Relaxed structures: Fm-3m Pd(111) on R-3m B(10-11)

13 cells of Pd(111) on 4 of B(10-11), with [13-4] along [1-210]; the film is strained by +2.3% and −1.5% in the plane and −0.2% along its normal. The learned potential PET-MAD placed the film on the substrate, for up to three pairs of terminations. DFT then relaxed up to 6 Å on each side of the interface, with the rest of the substrate held and the rest of the film rigid, and the same atoms of each slab alone.

The interface (B192Pd78), relaxed in r2SCAN+rVV10:
270
Lattice="9.792 0 0 -4.896 8.805 0 0 0 40.96" pbc="T T F"
B 2.449 1.077 6.712
B 7.345 1.077 6.712
B 0.001 5.48 6.712
B 4.897 5.48 6.712
B 2.45 2.673 6.761
B 7.346 2.673 6.761
B 0.002 7.075 6.761
B 4.898 7.075 6.761
B -0.899 1.881 7.149
B 0.896 1.88 7.148
B 3.997 1.881 7.149
B 5.792 1.88 7.148
B -3.347 6.283 7.149
B -1.552 6.282 7.148
B 1.549 6.283 7.149
B 3.344 6.282 7.148
B 1.558 0.407 8.008
B 3.336 0.406 8.009
B 6.454 0.407 8.008
B 8.232 0.406 8.009
B -0.89 4.809 8.008
B 0.888 4.809 8.009
B 4.006 4.809 8.008
B 5.784 4.809 8.009
B -1.572 3.313 8.075
B 1.574 3.313 8.074
B 3.324 3.313 8.075
B 6.47 3.313 8.074
B -4.02 7.715 8.075
B -0.874 7.715 8.074
B 0.876 7.715 8.075
B 4.022 7.715 8.074
B -1.005 1.838 8.94
B 1.007 1.838 8.94
B 3.891 1.838 8.94
B 5.903 1.838 8.94
B -3.453 6.241 8.94
B -1.441 6.24 8.94
B 1.443 6.241 8.94
B 3.455 6.24 8.94
B 2.448 0.91 9.424
B 7.344 0.91 9.424
B 0 5.313 9.424
B 4.896 5.313 9.424
B 2.448 2.693 9.51
B 7.344 2.693 9.51
B 0 7.095 9.51
B 4.896 7.095 9.51
B 0.001 2.365 10.546
B 4.897 2.365 10.546
B -2.447 6.767 10.546
B 2.449 6.767 10.546
B 0 4.169 10.64
B 4.896 4.169 10.64
B -2.448 8.572 10.64
B 2.448 8.572 10.64
B -1.443 3.222 11.123
B 1.443 3.222 11.123
B 3.453 3.222 11.123
B 6.339 3.222 11.123
B -3.891 7.624 11.123
B -1.005 7.624 11.123
B 1.005 7.624 11.123
B 3.891 7.624 11.123
B 1.577 0.247 12.05
B 3.319 0.247 12.05
B 6.473 0.247 12.05
B 8.215 0.247 12.05
B -0.871 1.752 11.97
B 0.871 1.752 11.97
B 4.025 1.752 11.97
B 5.767 1.752 11.97
B -0.871 4.649 12.05
B 0.871 4.649 12.05
B 4.025 4.649 12.05
B 5.767 4.649 12.05
B -3.319 6.155 11.97
B -1.577 6.155 11.97
B 1.577 6.155 11.97
B 3.319 6.155 11.97
B -1.443 3.18 12.896
B 1.443 3.18 12.896
B 3.453 3.18 12.896
B 6.339 3.18 12.896
B -3.891 7.582 12.896
B -1.005 7.582 12.896
B 1.005 7.582 12.896
B 3.891 7.582 12.896
B 0 2.237 13.399
B 4.896 2.237 13.399
B -2.448 6.639 13.399
B 2.448 6.639 13.399
B 0 4.024 13.49
B 4.896 4.024 13.49
B -2.448 8.427 13.49
B 2.448 8.427 13.49
B 2.448 3.739 14.545
B 7.344 3.739 14.545
B 0 8.141 14.545
B 4.896 8.141 14.545
B 0 1.123 14.637
B 4.896 1.123 14.637
B -2.448 5.526 14.637
B 2.448 5.526 14.637
B 1.443 0.18 15.139
B 3.453 0.18 15.139
B 6.339 0.18 15.139
B 8.349 0.18 15.139
B -1.005 4.583 15.139
B 1.005 4.583 15.139
B 3.891 4.583 15.139
B 5.901 4.583 15.139
B -1.577 3.114 15.985
B 1.577 3.114 15.985
B 3.319 3.114 15.985
B 6.473 3.114 15.985
B -4.025 7.516 15.985
B -0.871 7.516 15.985
B 0.871 7.516 15.985
B 4.025 7.516 15.985
B -0.871 1.608 16.065
B 0.871 1.608 16.065
B 4.025 1.608 16.065
B 5.767 1.608 16.065
B -3.319 6.01 16.065
B -1.577 6.01 16.065
B 1.577 6.01 16.065
B 3.319 6.01 16.065
B 1.443 0.139 16.912
B 3.453 0.139 16.912
B 6.339 0.139 16.912
B 8.349 0.139 16.912
B -1.005 4.541 16.912
B 1.005 4.541 16.912
B 3.891 4.541 16.912
B 5.901 4.541 16.912
B 2.445 3.599 17.408
B 7.34 3.6 17.407
B 0.001 8 17.407
B 4.901 8.004 17.407
B -0.003 0.984 17.508
B 4.892 0.982 17.509
B -2.445 5.383 17.509
B 2.451 5.385 17.508
B 2.434 0.698 18.561
B 7.341 0.7 18.556
B 2.437 2.48 18.64
B 7.329 2.484 18.641
B 0.012 5.09 18.559
B 4.902 5.099 18.559
B 0.002 6.874 18.636
B 4.914 6.883 18.637
B 3.893 1.533 19.127
B 8.786 1.554 19.13
B -1.441 5.925 19.13
B 3.448 5.951 19.121
B 1.005 1.544 19.164
B 5.899 1.543 19.159
B 1.444 5.94 19.163
B 6.336 5.939 19.161
B 1.573 0.086 20.031
B 3.301 0.075 19.982
B 6.484 0.071 19.995
B 8.217 0.078 19.985
B -1.575 2.981 20.047
B 3.329 2.974 20.038
B -0.859 4.471 19.994
B 0.867 4.478 20.022
B 4.026 4.488 19.985
B 5.757 4.484 20.028
B -0.889 7.379 20.038
B 0.868 7.384 20.05
B 4.027 7.384 20.025
B 1.575 2.973 20.077
B 6.467 2.977 20.075
B -4.017 7.375 20.075
B 3.921 1.49 20.882
B 5.891 1.49 20.949
B 8.868 1.517 20.901
B -1.531 5.908 20.901
B 3.419 5.944 20.877
B 0.925 1.514 20.96
B 1.452 5.94 20.961
B 6.424 5.921 20.954
B 2.484 0.599 21.449
B 7.368 0.637 21.367
B -0.017 5.046 21.426
B 4.822 5.01 21.424
B -0.038 6.797 21.419
B 2.513 2.437 21.468
B 7.371 2.374 21.47
B 4.855 6.848 21.489
Pd 4.628 1.091 22.898
Pd 3.724 3.719 22.912
Pd 2.794 6.36 22.918
Pd -2.288 7.911 23.029
Pd 4.811 8.341 23.039
Pd -0.808 2.317 23.079
Pd 1.045 4.329 23.134
Pd -1.532 5.144 23.085
Pd 6.391 3.098 23.178
Pd 5.671 5.749 23.2
Pd 7.151 0.252 23.332
Pd 1.776 1.672 23.251
Pd 0.3 7.208 23.345
Pd 1.468 0.129 25.416
Pd 5.997 1.521 25.431
Pd 3.387 2.208 25.357
Pd 0.724 2.843 25.427
Pd -1.896 3.538 25.371
Pd 5.237 4.231 25.402
Pd 2.626 4.872 25.355
Pd -0.023 5.525 25.432
Pd -2.635 6.277 25.4
Pd 4.473 6.924 25.36
Pd -0.802 8.363 25.415
Pd 8.659 0.822 25.461
Pd 1.878 7.539 25.495
Pd 3.036 0.631 27.644
Pd 4.906 2.662 27.641
Pd 2.283 3.325 27.634
Pd 6.804 4.681 27.631
Pd 4.16 5.373 27.633
Pd -1.101 6.723 27.641
Pd -3.744 7.378 27.647
Pd 0.405 1.291 27.659
Pd 7.551 1.982 27.657
Pd -0.365 3.991 27.651
Pd 1.525 6.003 27.663
Pd 3.424 8.059 27.668
Pd 0.779 8.75 27.652
Pd 7.219 0.392 29.878
Pd 4.582 1.069 29.878
Pd 1.946 1.747 29.878
Pd -0.69 2.424 29.878
Pd 6.466 3.101 29.878
Pd 3.829 3.779 29.878
Pd 1.193 4.456 29.878
Pd -1.443 5.133 29.878
Pd 5.712 5.81 29.878
Pd 3.076 6.488 29.878
Pd 0.44 7.165 29.878
Pd -2.197 7.842 29.878
Pd 4.959 8.52 29.878
Pd 1.606 0.203 32.089
Pd 8.761 0.88 32.089
Pd 6.125 1.558 32.089
Pd 3.489 2.235 32.089
Pd 0.852 2.912 32.089
Pd -1.784 3.59 32.089
Pd 5.372 4.267 32.089
Pd 2.735 4.944 32.089
Pd 0.099 5.621 32.089
Pd -2.537 6.299 32.089
Pd 4.619 6.976 32.089
Pd 1.982 7.653 32.089
Pd -0.654 8.331 32.089
Pd 5.786 0.017 34.334
Pd 3.15 0.694 34.334
Pd 0.513 1.371 34.334
Pd 7.669 2.049 34.334
Pd 5.033 2.726 34.334
Pd 2.396 3.403 34.334
Pd -0.24 4.08 34.334
Pd 6.916 4.758 34.334
Pd 4.28 5.435 34.334
Pd 1.643 6.112 34.334
Pd -0.993 6.79 34.334
Pd -3.629 7.467 34.334
Pd 3.526 8.144 34.334

The strained slab of Fm-3m Pd(111) alone (Pd78), relaxed in r2SCAN+rVV10:
78
Lattice="9.792 0 0 -4.896 8.805 0 0 0 25.6" pbc="T T F"
Pd 7.084 0.295 7.235
Pd 4.446 0.971 7.236
Pd 1.811 1.648 7.235
Pd -0.825 2.326 7.236
Pd 6.332 3.003 7.236
Pd 3.695 3.679 7.234
Pd 1.058 4.357 7.235
Pd -1.579 5.036 7.236
Pd 5.576 5.712 7.235
Pd 2.942 6.389 7.233
Pd 0.305 7.066 7.237
Pd -2.333 7.744 7.236
Pd 4.823 8.421 7.235
Pd 1.469 0.109 9.48
Pd 8.625 0.786 9.48
Pd 5.989 1.463 9.481
Pd 3.353 2.141 9.48
Pd 0.717 2.819 9.481
Pd -1.92 3.494 9.481
Pd 5.237 4.173 9.48
Pd 2.601 4.85 9.478
Pd -0.038 5.527 9.48
Pd -2.675 6.205 9.481
Pd 4.482 6.882 9.479
Pd 1.846 7.559 9.479
Pd -0.79 8.236 9.48
Pd 3.015 0.598 11.694
Pd 0.379 1.275 11.695
Pd 7.534 1.952 11.695
Pd 4.898 2.629 11.694
Pd 2.262 3.308 11.694
Pd -0.375 3.985 11.695
Pd 6.781 4.662 11.695
Pd 4.145 5.339 11.695
Pd 1.509 6.015 11.694
Pd -1.128 6.694 11.695
Pd -3.764 7.372 11.695
Pd 3.392 8.048 11.694
Pd 0.756 8.724 11.695
Pd 7.197 0.406 13.911
Pd 4.56 1.084 13.911
Pd 1.924 1.761 13.911
Pd -0.712 2.438 13.911
Pd 6.444 3.116 13.911
Pd 3.807 3.793 13.911
Pd 1.171 4.47 13.911
Pd -1.466 5.147 13.911
Pd 5.69 5.825 13.911
Pd 3.054 6.502 13.911
Pd 0.418 7.179 13.911
Pd -2.219 7.857 13.911
Pd 4.937 8.534 13.911
Pd 1.583 0.217 16.122
Pd 8.739 0.895 16.122
Pd 6.103 1.572 16.122
Pd 3.467 2.249 16.122
Pd 0.83 2.927 16.122
Pd -1.806 3.604 16.122
Pd 5.35 4.281 16.122
Pd 2.713 4.958 16.122
Pd 0.077 5.636 16.122
Pd -2.559 6.313 16.122
Pd 4.596 6.99 16.122
Pd 1.96 7.668 16.122
Pd -0.676 8.345 16.122
Pd 5.764 0.031 18.367
Pd 3.128 0.708 18.367
Pd 0.491 1.386 18.367
Pd 7.647 2.063 18.367
Pd 5.011 2.74 18.367
Pd 2.374 3.418 18.367
Pd -0.262 4.095 18.367
Pd 6.894 4.772 18.367
Pd 4.258 5.449 18.367
Pd 1.621 6.127 18.367
Pd -1.015 6.804 18.367
Pd -3.651 7.481 18.367
Pd 3.504 8.159 18.367
